Relaxed structures from a DFT study of a free-standing 0.68 nm thick (110) film of WSi2 (I4/mmm); 3 atomic layers, with 5.6 Cl atoms/nm² adsorbed in an ordered layer on the top face

They can include metastable forms, forms that only their symmetry keeps from distorting, and reference structures, such as a clean host or a free molecule. Many lattices were held, and may come from another functional.

A film (1 Cl, 6 Si and 3 W atoms), relaxed in PBEsol:
10
Lattice="4.5148 0 0 2.227 3.9273 0 0 0 19.5" pbc="T T F"
Si 2.371 1.25 7.394
Si 4.545 2.519 7.414
W 2.314 3.845 7.555
Si 1.192 0.594 9.696
W 3.429 1.901 9.716
Si 5.695 3.224 9.692
Si 4.606 2.487 11.908
W 2.289 3.872 11.871
Si 2.345 1.209 12.145
Cl 2.349 2.708 14.098

A film (1 Cl, 6 Si and 3 W atoms), relaxed in PBEsol:
10
Lattice="4.5148 0 0 2.227 3.9273 0 0 0 19.5" pbc="T T F"
Si 2.361 1.201 7.357
Si 4.554 2.478 7.357
W 2.314 3.803 7.506
Si 1.195 0.522 9.655
W 3.458 1.839 9.697
Si 5.72 3.157 9.655
Si 2.354 1.197 11.908
Si 4.561 2.482 11.908
W 2.314 3.803 11.966
Cl 2.314 3.803 14.304

A film (1 Cl, 6 Si and 3 W atoms), relaxed in r2SCAN:
10
Lattice="4.5148 0 0 2.227 3.9273 0 0 0 19.5" pbc="T T F"
Si 2.361 1.201 7.352
Si 4.554 2.478 7.352
W 2.314 3.803 7.5
Si 1.192 0.52 9.651
W 3.458 1.839 9.691
Si 5.723 3.159 9.651
Si 2.355 1.197 11.898
Si 4.561 2.482 11.898
W 2.314 3.803 11.984
Cl 2.314 3.803 14.336

A film (1 Cl, 6 Si and 3 W atoms, net moment 0.7 μB), relaxed in r2SCAN:
10
Lattice="4.5148 0 0 2.227 3.9273 0 0 0 19.5" pbc="T T F"
Si 2.364 1.202 7.346
Si 4.552 2.477 7.346
W 2.314 3.803 7.502
Si 1.193 0.52 9.644
Si 5.722 3.159 9.644
W 3.458 1.839 9.698
Si 2.358 1.199 11.905
Si 4.557 2.48 11.905
W 2.314 3.803 11.985
Cl 2.314 3.803 14.335

A film (1 Cl, 6 Si and 3 W atoms), relaxed in PBEsol:
10
Lattice="4.5148 0 0 2.227 3.9273 0 0 0 19.5" pbc="T T F"
Si 2.399 1.396 7.41
Si 4.584 2.669 7.435
W 0.126 0.073 7.563
Si 1.247 0.726 9.733
W 3.492 2.033 9.705
Si 5.755 3.352 9.701
W 0.146 0.084 11.909
Si 4.655 2.711 11.877
Si 2.407 1.401 12.225
Cl 1.124 0.654 14.159

A film (1 Cl, 6 Si and 3 W atoms, net moment 0.5 μB), relaxed in r2SCAN:
10
Lattice="4.5148 0 0 2.227 3.9273 0 0 0 19.5" pbc="T T F"
Si 2.401 1.398 7.393
Si 4.576 2.665 7.423
W 0.123 0.071 7.554
Si 1.239 0.721 9.729
W 3.487 2.031 9.686
Si 5.752 3.35 9.698
W 0.137 0.079 11.908
Si 4.644 2.705 11.858
Si 2.4 1.398 12.273
Cl 1.174 0.683 14.197
